Relaxed structures from a DFT study of interstitial H near the interface of amorphous Al2O3 on amorphous In3GaZn2O8

They can include metastable forms and reference structures, such as a clean host or a free molecule. Learned potentials proposed many of the starting structures, and made any amorphous part.

A periodic cell (Al52Ga10HIn30O158Zn20, charge +1), relaxed in r2SCAN:
271
Lattice="11 0 0 0 11 0 0 0 26.1985" pbc="T T T"
O 7.549 9.479 0.243
O 0.347 10.062 0.2
In 8.23 3.531 0.425
O 5.528 7.157 0.595
In 2.556 3.741 0.654
Zn 3.628 0.336 0.79
Zn 6.966 0.252 0.816
O 9.224 5.196 1.005
Ga 5.727 5.275 1.053
In 3.464 7.452 1.109
In 9.402 9.102 1.087
O 5.989 3.2 1.154
O 1.317 7.729 1.156
O 3.853 5.216 1.423
In 0.097 6.021 1.435
Zn 0.046 2.419 1.634
O 9.179 2.239 1.715
O 3.279 9.667 1.74
O 3.299 2.036 1.918
Zn 1.343 9.717 1.961
O 1.033 3.984 2.268
O 5.857 0.12 2.417
O 9.454 7.491 2.415
O 0.865 0.789 2.561
O 8.857 10.521 2.569
Zn 8.462 5.733 2.724
In 5.341 2.124 2.797
O 6.529 5.644 2.751
O 3.933 7.255 3.171
Zn 4.122 5.183 3.427
Ga 10.329 0.09 3.512
Ga 2.344 1.534 3.474
Zn 8.871 2.723 3.546
O 0.57 6.508 3.625
O 0.249 9.437 3.635
In 4.277 9.443 3.582
O 7.164 1.962 3.95
O 9.44 4.504 4.015
Ga 10.195 7.734 4.132
In 7.262 10.696 4.149
O 4.714 3.523 4.208
O 6.155 8.918 4.197
O 3.546 0.359 4.277
In 0.646 4.43 4.324
Zn 2.311 7.115 4.304
O 10.046 1.496 4.614
In 6.416 6.884 4.58
O 2.654 5.282 4.83
O 1.768 2.572 4.885
O 8.541 7.125 5.019
O 2.95 8.706 5.235
Zn 1.185 9.486 5.378
In 6.312 2.871 5.638
O 8.837 10.153 5.577
O 6.848 4.989 5.686
O 10.847 8.097 5.911
O 6.338 0.479 5.989
Zn 4.306 0.49 6.051
In 8.955 4.992 6.065
In 3.14 3.883 6.197
O 0.104 4.832 6.318
O 5.167 6.935 6.285
In 9.151 1.034 6.477
Zn 1.175 1.579 6.517
O 4.509 2.366 6.614
O 8.136 2.947 6.753
In 8.87 8.406 6.859
O 1.206 10.648 6.866
Zn 0.386 6.56 7.071
In 3.882 8.245 7.142
Zn 5.861 5.473 7.325
O 10.618 1.93 7.541
O 4.291 10.293 7.623
O 2.113 2.836 7.732
O 9.36 6.425 7.664
O 1.783 7.748 7.883
O 7.168 8.737 8.026
In 6.421 10.748 8.009
O 4.166 4.712 8.076
Ga 0.927 9.461 8.213
O 8.346 0.545 8.388
In 3.988 2.537 8.697
O 10.169 9.151 8.794
O 5.939 1.702 8.913
In 7.775 2.762 8.855
O 6.823 4.81 8.924
In 0.37 3.016 9.09
Zn 8.63 5.589 9.251
O 4.364 8.023 9.262
O 9.439 3.844 9.717
Zn 2.272 7.49 9.828
O 1.794 9.651 9.844
In 3.926 10.111 9.861
O 3.226 1.086 10.008
In 4.814 5.194 10.05
In 6.551 8.161 9.952
In 9.265 0.059 10.164
O 6.044 10.21 10.227
Ga 10.149 8.033 10.332
O 10.823 1.362 10.425
O 1.805 3.719 10.403
O 8.495 7.18 10.427
O 0.523 6.893 10.634
Zn 1.46 0.428 10.663
O 4.623 3.239 10.718
Zn 5.954 1.645 10.917
O 7.948 1.658 10.886
O 3.191 6.288 11.064
O 6.009 6.462 11.181
Ga 2.987 2.716 11.548
O 9.847 9.497 11.516
In 9.259 2.922 11.847
In 1.414 5.287 11.851
O 3.712 9.511 11.996
Zn 7.875 6.336 12.143
O 2.097 1.254 12.328
In 4.469 7.459 12.297
O 10.809 4.028 12.48
O 6.246 8.569 12.637
O 5.288 1.208 12.674
O 7.973 4.498 12.669
Zn 5.519 10.334 12.678
O 2.879 4.046 12.833
O 10.013 1.397 13.321
Ga 9.925 8.927 13.28
O 8.7 7.527 13.5
Ga 0.833 1.422 13.603
In 2.454 9.476 13.642
O 0.623 8.366 13.743
O 3.38 7.544 14.007
O 0.94 5.636 14.06
Ga 5.875 1.945 14.219
Al 10.984 4.198 14.206
O 5.61 3.806 14.271
Al 7.398 4.145 14.281
Zn 3.78 4.412 14.381
O 7.674 2.376 14.507
In 7.147 8.545 14.52
O 1.29 10.93 14.588
O 0.978 2.854 14.741
O 6.332 10.47 14.662
O 9.377 9.891 14.797
Al 0.757 7.077 14.957
In 9.155 1.057 15.223
O 9.567 4.403 15.271
O 7.287 5.616 15.373
O 3.068 9.393 15.748
Al 3.623 7.632 15.837
O 4.035 5.761 15.886
O 10.207 7.234 15.864
O 5.621 7.662 15.867
O 5.248 1.53 15.97
Al 8.965 5.954 15.982
O 1.917 6.896 16.244
Al 6.158 0.029 16.302
O 3.026 3.519 16.284
Al 9.759 8.942 16.281
Al 1.805 10.522 16.268
Al 5.749 5.834 16.37
Al 1.258 2.617 16.498
O 8.078 8.424 16.611
O 10.434 2.02 16.694
Al 2.383 5.195 16.693
O 7.847 0.329 16.806
O 2.119 1.133 16.872
Al 4.551 2.86 16.948
O 0.258 9.729 16.942
O 0.689 4.301 17.044
Al 9.805 3.616 17.243
O 5.733 4.182 17.222
Al 6.503 8.241 17.39
O 5.515 9.799 17.416
O 8.851 5.19 17.593
O 8.059 2.851 17.725
O 3.838 7.76 17.859
O 6.521 6.484 17.963
Al 7.273 4.365 18.08
Al 7.912 1.225 18.326
Al 4.05 9.416 18.325
O 2.552 10.279 18.273
O 4.223 2.071 18.47
O 2.553 5.312 18.451
Al 2.596 1.164 18.695
Al 0.779 9.638 18.679
O 1.437 2.548 18.812
Al 2.668 6.982 18.939
O 10.203 3.513 19.107
Al 1.098 4.373 19.054
O 6.454 0.627 19.16
O 1.274 8.026 19.157
O 7.065 8.612 19.207
H 8.041 8.729 19.173
O 10.034 9.1 19.276
O 9.283 0.959 19.391
O 0.041 5.778 19.423
Al 10.867 1.879 19.521
O 0.634 0.163 19.621
Al 7.182 6.65 19.665
O 7.441 4.745 19.823
Al 9.446 5.032 19.881
Al 10.628 7.449 19.904
Al 5.067 1.585 19.988
O 8.885 6.802 19.988
O 4.594 9.368 20.092
Al 6.363 10.098 20.34
Al 9.541 10.456 20.294
O 3.344 0.887 20.391
O 3.394 6.835 20.546
O 5.893 6.418 20.847
O 1.809 4.337 20.887
O 5.904 2.859 20.983
O 7.989 10.255 21.055
O 0.42 1.933 21.27
Al 6.069 4.651 21.347
Al 4.806 7.795 21.307
O 5.547 0.407 21.392
Al 0.924 0.221 21.517
O 2.052 9.847 21.535
Al 3.768 10.493 21.495
O 9.808 4.66 21.585
Al 2.905 5.53 21.623
O 0.102 7.46 21.616
O 10.388 10.428 21.807
O 6.18 8.825 21.913
Al 1.345 3.128 22.087
O 4.325 4.601 22.188
Al 6.505 1.705 22.338
Al 1.662 8.188 22.386
Al 0.072 5.782 22.501
O 3.616 8.335 22.575
O 8.163 2.324 22.7
Al 7.551 9.61 22.652
O 7.15 4.885 22.814
O 1.855 6.342 22.785
O 2.74 2.449 23.003
Al 8.806 4.147 22.967
O 0.602 4.083 23.325
O 3.964 10.945 23.297
O 1.019 0.453 23.448
O 6.986 0.102 23.543
Al 4.114 3.436 23.521
O 8.938 8.911 23.498
Al 10.406 10.002 23.488
O 5.563 2.43 23.688
O 9.75 5.894 23.728
Al 2.648 0.901 23.901
O 0.719 8.82 23.864
O 4.967 6.452 24.016
Al 6.507 5.771 24.235
Al 4.107 7.918 24.21
Al 8.581 1.584 24.284
Al 9.196 7.377 24.43
Al 5.391 10.808 24.358
O 9.824 0.35 24.593
O 9.331 3.383 24.603
O 5.356 9.101 24.809
O 7.506 7.114 24.854
Al 0.061 3.861 24.972
O 3.977 3.401 25.3
O 2.783 8.037 25.342
Al 0.534 0.615 25.381
O 2.35 0.633 25.576
O 7.45 1.804 25.648
Al 5.668 2.604 25.591
O 6.545 4.604 25.564
Al 0.991 8.401 25.628
O 5.176 0.779 25.828
O 10.232 7.765 25.793
Al 6.513 8.223 25.837
O 0.452 2.344 25.866
O 1.004 4.969 25.966

A periodic cell (Al52Ga10HIn30O158Zn20, charge -1), relaxed in r2SCAN:
271
Lattice="11 0 0 0 11 0 0 0 26.1985" pbc="T T T"
O 0.324 10.1 0.21
In 8.293 3.509 0.322
O 7.521 9.472 0.269
In 2.544 3.758 0.654
O 5.572 7.14 0.705
Zn 6.885 0.223 0.828
Zn 3.55 0.351 0.752
O 9.221 5.18 1.038
Ga 5.736 5.243 1.07
In 3.473 7.455 1.085
In 9.384 9.135 1.102
O 5.955 3.178 1.166
O 1.316 7.757 1.172
O 3.852 5.215 1.434
In 0.069 6.065 1.402
Zn 0.042 2.419 1.586
O 9.172 2.248 1.699
O 3.267 9.689 1.73
O 3.283 2.034 1.915
Zn 1.33 9.726 1.95
O 1.034 3.959 2.276
O 9.413 7.508 2.433
O 5.835 0.101 2.465
O 0.854 0.799 2.562
O 8.843 10.536 2.594
Zn 8.445 5.72 2.724
In 5.316 2.119 2.808
O 6.513 5.601 2.801
O 3.921 7.279 3.159
Zn 4.128 5.201 3.425
Ga 10.327 0.108 3.51
Ga 2.327 1.548 3.468
Zn 8.857 2.739 3.514
O 0.558 6.517 3.613
O 0.237 9.45 3.637
In 4.287 9.466 3.554
O 7.154 1.975 3.944
O 9.433 4.506 4.03
Ga 10.185 7.74 4.13
O 4.697 3.529 4.223
O 6.147 8.923 4.231
In 7.265 10.7 4.163
O 3.534 0.376 4.278
In 0.642 4.44 4.308
Zn 2.303 7.133 4.277
O 10.033 1.516 4.606
In 6.421 6.888 4.586
O 2.652 5.302 4.827
O 1.769 2.583 4.887
O 8.54 7.134 5.041
O 2.95 8.722 5.222
Zn 1.185 9.496 5.37
In 6.319 2.883 5.635
O 8.844 10.163 5.589
O 6.855 4.995 5.703
O 10.853 8.103 5.906
Zn 4.306 0.504 6.043
O 6.341 0.492 5.985
In 8.965 4.995 6.074
In 3.156 3.887 6.175
O 0.116 4.846 6.307
O 5.158 6.929 6.282
In 9.17 1.048 6.475
Zn 1.187 1.593 6.518
O 4.521 2.374 6.619
O 8.14 2.951 6.753
In 8.885 8.412 6.864
O 1.197 10.66 6.862
Zn 0.4 6.57 7.065
In 3.891 8.265 7.122
Zn 5.867 5.482 7.333
O 10.628 1.977 7.523
O 4.298 10.307 7.609
O 2.13 2.847 7.724
O 9.379 6.429 7.669
O 1.796 7.762 7.869
O 7.169 8.738 8.004
In 6.434 10.759 7.996
O 4.181 4.718 8.084
Ga 0.945 9.473 8.213
O 8.366 0.544 8.377
In 3.999 2.553 8.703
O 10.188 9.161 8.791
O 5.955 1.715 8.905
In 7.79 2.769 8.855
O 6.845 4.818 8.922
In 0.397 3.028 9.096
O 4.372 8.047 9.244
Zn 8.651 5.597 9.264
O 9.46 3.847 9.696
Zn 2.309 7.503 9.813
O 1.815 9.656 9.842
In 6.573 8.184 9.941
In 3.953 10.117 9.868
O 3.255 1.083 9.993
In 4.847 5.19 10.061
In 9.29 0.066 10.159
O 6.075 10.232 10.185
Ga 10.18 8.052 10.341
O 10.862 1.352 10.38
O 1.865 3.738 10.377
O 8.523 7.21 10.405
O 0.552 6.902 10.606
Zn 1.497 0.439 10.668
O 4.651 3.237 10.721
Zn 5.973 1.599 10.911
O 7.971 1.655 10.864
O 3.227 6.305 11.054
O 6.033 6.495 11.148
O 9.878 9.517 11.515
Ga 3.017 2.745 11.565
In 9.252 2.936 11.845
In 1.453 5.308 11.835
O 3.739 9.529 12.001
Zn 7.898 6.386 12.133
O 2.113 1.291 12.319
In 4.508 7.474 12.297
O 10.868 3.996 12.397
O 7.942 4.519 12.527
O 6.273 8.58 12.645
O 5.308 1.228 12.676
O 2.914 4.078 12.841
Zn 5.512 10.343 12.804
O 10.03 1.383 13.279
Ga 9.933 8.97 13.3
O 8.715 7.568 13.478
Ga 0.847 1.43 13.605
In 2.471 9.461 13.646
O 0.636 8.375 13.716
O 0.924 5.665 14
O 3.423 7.525 14.001
Al 10.97 4.223 14.125
Ga 5.882 2.068 14.185
O 5.679 3.912 14.206
Al 7.535 4.224 14.223
O 7.7 2.419 14.396
Zn 3.836 4.483 14.379
In 7.141 8.498 14.574
O 1.329 10.943 14.574
O 0.928 2.879 14.726
O 6.3 10.417 14.675
O 9.412 9.918 14.819
O 9.425 4.517 14.917
Al 0.752 7.089 14.937
In 9.142 1.097 15.188
O 7.276 5.718 15.292
O 3.087 9.392 15.708
O 10.206 7.246 15.842
O 5.214 1.567 15.896
O 4.056 5.769 15.906
Al 8.973 5.948 15.905
Al 3.654 7.639 15.856
O 5.622 7.683 15.933
O 3.002 3.538 16.249
O 1.929 6.899 16.204
Al 6.134 0.072 16.281
Al 9.768 8.956 16.318
Al 1.838 10.523 16.275
Al 5.785 5.828 16.366
Al 1.219 2.656 16.496
O 8.078 8.459 16.617
O 7.812 0.458 16.706
O 10.392 2.071 16.675
Al 2.363 5.203 16.686
O 2.043 1.149 16.875
Al 4.523 2.867 16.935
O 0.299 9.716 16.936
O 0.643 4.34 17.011
O 5.762 4.143 17.174
Al 9.765 3.547 17.442
O 5.538 9.866 17.448
O 8.875 5.12 17.463
Al 6.535 8.236 17.481
O 8.076 2.831 17.868
O 6.626 6.367 17.926
O 3.87 7.764 17.862
Al 7.277 4.396 18.101
O 2.621 10.265 18.207
Al 7.972 1.119 18.36
O 4.13 2.108 18.446
O 2.543 5.324 18.437
Al 4.108 9.405 18.386
Al 2.503 1.151 18.714
Al 0.847 9.643 18.686
O 1.418 2.62 18.789
H 8.07 10.303 18.83
Al 2.724 6.978 18.951
O 6.364 0.811 19.1
Al 1.101 4.41 19.088
O 10.223 3.557 19.212
O 1.351 8.02 19.159
O 6.713 8.455 19.251
O 10.197 9.123 19.294
O 0.838 0.267 19.519
O 9.358 1.036 19.502
O 0.039 5.793 19.484
Al 10.905 1.909 19.58
Al 7.189 6.764 19.672
O 7.503 4.766 19.854
Al 10.664 7.483 19.92
Al 6.532 10.156 19.93
Al 5.004 1.651 19.957
Al 9.429 5.076 19.999
O 8.907 6.841 20.022
O 4.593 9.416 20.175
Al 9.29 10.36 20.162
O 3.34 0.937 20.395
O 3.435 6.816 20.548
O 1.849 4.335 20.892
O 5.901 6.4 20.856
O 5.842 2.933 20.965
O 7.845 10.136 21.134
O 0.46 1.928 21.294
Al 6.077 4.697 21.349
Al 4.838 7.815 21.328
Al 0.889 0.187 21.428
O 5.566 0.447 21.377
O 2.076 9.872 21.542
Al 3.821 10.55 21.461
Al 2.92 5.546 21.647
O 0.135 7.471 21.631
O 9.769 4.664 21.694
O 10.325 10.426 21.667
Al 1.39 3.124 22.091
Al 6.401 1.768 22.263
O 4.324 4.63 22.254
O 6.074 8.571 22.345
Al 1.681 8.185 22.399
Al 0.092 5.797 22.558
O 3.558 8.251 22.602
O 8.088 2.216 22.726
Al 7.456 9.481 22.691
O 7.141 4.845 22.847
O 1.86 6.327 22.807
O 2.76 2.414 23.008
Al 8.73 3.974 22.958
O 0.656 4.075 23.326
O 3.961 10.912 23.296
O 0.955 0.423 23.419
Al 10.391 9.988 23.365
Al 4.098 3.438 23.55
O 8.939 8.888 23.478
O 5.549 2.42 23.7
O 6.989 10.991 23.669
Al 2.602 0.845 23.849
O 9.934 5.989 23.862
O 0.701 8.833 23.863
Al 8.314 1.221 24.226
O 4.941 6.387 24.223
Al 4.102 7.88 24.216
Al 6.518 5.759 24.266
Al 5.343 10.741 24.394
O 9.765 0.277 24.546
Al 9.218 7.411 24.463
O 9.305 3.498 24.595
Al 0.026 3.922 24.938
O 7.521 7.105 24.89
O 5.26 9.079 24.962
Al 0.464 0.624 25.317
O 3.972 3.395 25.326
O 2.753 8.022 25.346
O 2.295 0.639 25.532
Al 5.649 2.587 25.611
O 6.572 4.58 25.595
Al 0.974 8.434 25.626
O 7.42 1.759 25.663
O 5.141 0.764 25.842
O 0.385 2.355 25.821
O 10.219 7.804 25.86
Al 6.496 8.189 25.873
O 0.999 4.972 25.987

A periodic cell (Al52Ga10HIn30O158Zn20, charge -1), relaxed in r2SCAN:
271
Lattice="11 0 0 0 11 0 0 0 26.1985" pbc="T T T"
O 0.399 10.153 0.195
In 8.307 3.532 0.307
O 7.524 9.461 0.263
In 2.522 3.751 0.599
O 5.563 7.126 0.609
Zn 6.904 0.217 0.85
Zn 3.582 0.378 0.801
O 9.267 5.205 0.988
Ga 5.731 5.239 1.059
In 3.485 7.455 1.093
In 9.391 9.155 1.122
O 5.969 3.195 1.156
O 1.342 7.792 1.175
O 3.848 5.21 1.416
In 0.117 6.083 1.444
Zn 0.026 2.494 1.591
O 9.161 2.278 1.704
O 3.289 9.7 1.736
O 3.298 2.071 1.935
Zn 1.348 9.76 1.957
O 1.04 4.016 2.272
O 9.433 7.515 2.437
O 5.834 0.123 2.467
O 0.851 0.847 2.55
O 8.842 10.565 2.58
Zn 8.469 5.727 2.688
In 5.334 2.146 2.809
O 6.539 5.63 2.759
O 3.93 7.272 3.159
Zn 4.096 5.186 3.413
Ga 10.334 0.139 3.496
Ga 2.332 1.569 3.475
Zn 8.847 2.75 3.53
O 0.569 6.54 3.627
O 0.24 9.48 3.636
In 4.282 9.468 3.576
O 7.153 1.976 3.962
O 9.437 4.521 4.014
Ga 10.182 7.751 4.146
O 4.71 3.543 4.222
O 6.155 8.916 4.199
In 7.259 10.703 4.179
O 3.507 0.369 4.291
In 0.645 4.449 4.316
Zn 2.316 7.136 4.301
O 10.021 1.522 4.611
In 6.424 6.88 4.579
O 2.653 5.301 4.835
O 1.764 2.595 4.894
O 8.539 7.141 5.042
O 2.951 8.726 5.234
Zn 1.185 9.508 5.378
O 8.829 10.159 5.598
In 6.306 2.879 5.653
O 6.855 4.994 5.696
O 10.85 8.113 5.913
O 6.315 0.476 5.99
Zn 4.287 0.498 6.059
In 8.961 4.986 6.072
In 3.138 3.905 6.213
O 0.114 4.853 6.302
O 5.154 6.927 6.274
In 9.171 1.039 6.489
Zn 1.181 1.594 6.526
O 4.502 2.373 6.618
O 8.126 2.94 6.759
In 8.879 8.404 6.883
O 1.164 10.66 6.879
Zn 0.387 6.57 7.079
In 3.888 8.25 7.143
Zn 5.868 5.485 7.336
O 10.616 2.014 7.505
O 4.284 10.297 7.624
O 2.124 2.833 7.741
O 9.369 6.412 7.664
O 1.792 7.749 7.873
O 7.155 8.72 8.011
In 6.429 10.742 8.006
O 4.175 4.716 8.083
Ga 0.926 9.454 8.223
O 8.367 0.525 8.387
In 3.992 2.536 8.713
O 10.177 9.124 8.809
O 5.949 1.695 8.903
In 7.786 2.75 8.867
O 6.836 4.81 8.923
In 0.379 2.993 9.125
Zn 8.656 5.574 9.266
O 4.371 8.023 9.255
O 9.444 3.821 9.716
Zn 2.284 7.48 9.831
O 1.813 9.631 9.842
In 3.947 10.097 9.883
O 3.249 1.072 10.029
In 6.571 8.16 9.96
In 4.842 5.178 10.071
In 9.266 0.019 10.184
O 6.072 10.209 10.193
O 10.848 1.304 10.372
O 1.865 3.68 10.391
O 8.509 7.175 10.406
Ga 10.169 8.023 10.385
O 0.534 6.846 10.594
Zn 1.477 0.392 10.692
O 4.655 3.219 10.712
Zn 5.965 1.593 10.921
O 7.955 1.62 10.874
O 3.215 6.277 11.061
O 6.019 6.479 11.178
O 9.872 9.494 11.543
Ga 3.031 2.667 11.57
In 1.457 5.241 11.836
In 9.227 2.877 11.891
O 3.714 9.516 12
Zn 7.88 6.316 12.14
O 2.089 1.232 12.343
In 4.478 7.46 12.319
O 10.853 3.935 12.412
O 7.928 4.454 12.578
O 5.274 1.214 12.68
O 6.215 8.579 12.69
O 2.931 4.006 12.837
Zn 5.494 10.336 12.797
O 10 1.318 13.309
O 8.663 7.571 13.394
Ga 9.931 8.937 13.365
Ga 0.815 1.4 13.621
O 0.664 8.34 13.621
In 2.453 9.483 13.653
O 0.969 5.585 13.972
O 3.365 7.529 14.003
Al 10.954 4.182 14.14
Ga 5.902 1.974 14.22
O 5.678 3.82 14.246
Al 7.525 4.141 14.279
Zn 3.841 4.404 14.383
O 7.713 2.332 14.476
In 7.176 8.53 14.573
O 1.288 10.923 14.607
O 6.364 10.491 14.665
O 0.911 2.842 14.75
Al 0.785 7.05 14.839
O 9.429 9.809 14.929
O 9.416 4.443 14.97
In 9.15 0.945 15.251
O 7.251 5.649 15.319
O 10.183 7.153 15.583
O 3.061 9.39 15.733
Al 3.625 7.629 15.845
O 5.22 1.544 15.95
O 4.021 5.742 15.877
Al 8.952 5.927 15.895
O 5.58 7.657 15.914
O 1.893 6.883 16.182
Al 6.136 0.047 16.304
O 2.982 3.511 16.289
Al 1.795 10.507 16.304
Al 5.746 5.832 16.357
Al 1.197 2.627 16.518
O 8.018 8.359 16.549
Al 9.825 8.679 16.553
O 10.363 2.042 16.72
Al 2.344 5.193 16.669
O 7.803 0.366 16.842
O 2.034 1.135 16.908
Al 4.512 2.851 16.963
O 0.615 4.312 17.034
O 0.301 9.733 17
O 5.707 4.165 17.216
Al 9.741 3.562 17.413
O 5.484 9.829 17.391
O 8.851 5.134 17.479
Al 6.504 8.243 17.461
O 8.002 2.871 17.852
H 10.028 7.695 17.884
O 3.84 7.755 17.854
O 6.58 6.388 17.962
Al 7.24 4.457 18.102
Al 4.076 9.406 18.347
O 2.597 10.278 18.269
Al 7.893 1.222 18.377
O 2.519 5.328 18.424
O 4.176 2.031 18.473
Al 2.502 1.138 18.746
Al 0.822 9.664 18.74
O 1.413 2.616 18.816
Al 2.685 6.982 18.936
Al 1.09 4.405 19.074
O 6.441 0.602 19.209
O 10.155 3.52 19.212
O 1.331 8.03 19.179
O 6.804 8.559 19.23
O 9.296 0.952 19.438
O 0.022 5.75 19.521
O 10.226 9.246 19.521
O 0.814 0.297 19.592
Al 10.874 1.902 19.561
Al 7.191 6.831 19.67
Al 10.601 7.485 19.793
O 7.473 4.742 19.87
Al 5.03 1.545 19.974
Al 9.411 5.066 20.016
O 8.88 6.821 20.076
O 4.517 9.386 20.151
Al 6.356 10.001 20.298
O 3.334 0.902 20.448
Al 9.441 10.467 20.389
O 3.438 6.805 20.524
O 1.861 4.338 20.882
O 5.916 6.417 20.861
O 5.874 2.855 20.954
O 7.919 10.244 21.128
O 0.415 1.978 21.311
Al 6.105 4.67 21.287
Al 4.808 7.792 21.277
O 5.534 0.372 21.439
Al 0.924 0.265 21.503
Al 3.75 10.476 21.525
Al 2.941 5.534 21.62
O 0.117 7.45 21.588
O 2.013 9.873 21.576
O 9.75 4.682 21.73
O 10.35 10.579 21.861
O 6.154 8.772 21.98
Al 1.395 3.149 22.091
O 4.355 4.604 22.197
Al 6.417 1.718 22.268
Al 1.641 8.188 22.359
Al 0.126 5.818 22.52
O 3.614 8.347 22.558
O 8.11 2.165 22.709
Al 7.54 9.519 22.682
O 7.142 4.801 22.813
O 1.917 6.374 22.775
Al 8.703 3.897 22.911
O 2.776 2.434 22.99
O 0.704 4.129 23.314
O 3.935 10.922 23.355
O 1.001 0.473 23.511
Al 4.133 3.435 23.512
O 8.983 8.9 23.501
Al 10.449 10.032 23.503
O 5.562 2.385 23.691
O 7.019 10.994 23.666
Al 2.638 0.926 23.926
O 0.729 8.825 23.874
O 10.134 5.999 23.98
O 5.003 6.448 24.053
Al 8.337 1.23 24.248
Al 6.541 5.741 24.221
Al 4.102 7.898 24.183
Al 5.362 10.766 24.396
Al 9.289 7.406 24.479
O 9.787 0.322 24.637
O 9.287 3.548 24.558
O 7.569 7.084 24.829
O 5.353 9.063 24.83
Al 10.976 4.162 24.899
O 3.999 3.419 25.29
O 2.8 8.059 25.347
Al 0.495 0.75 25.38
O 2.327 0.824 25.617
Al 5.664 2.6 25.607
O 6.562 4.583 25.564
Al 1.011 8.468 25.643
O 7.428 1.776 25.661
O 0.374 2.507 25.824
Al 6.534 8.175 25.82
O 5.162 0.761 25.854
O 10.235 7.879 25.879
O 1.053 5.081 25.986
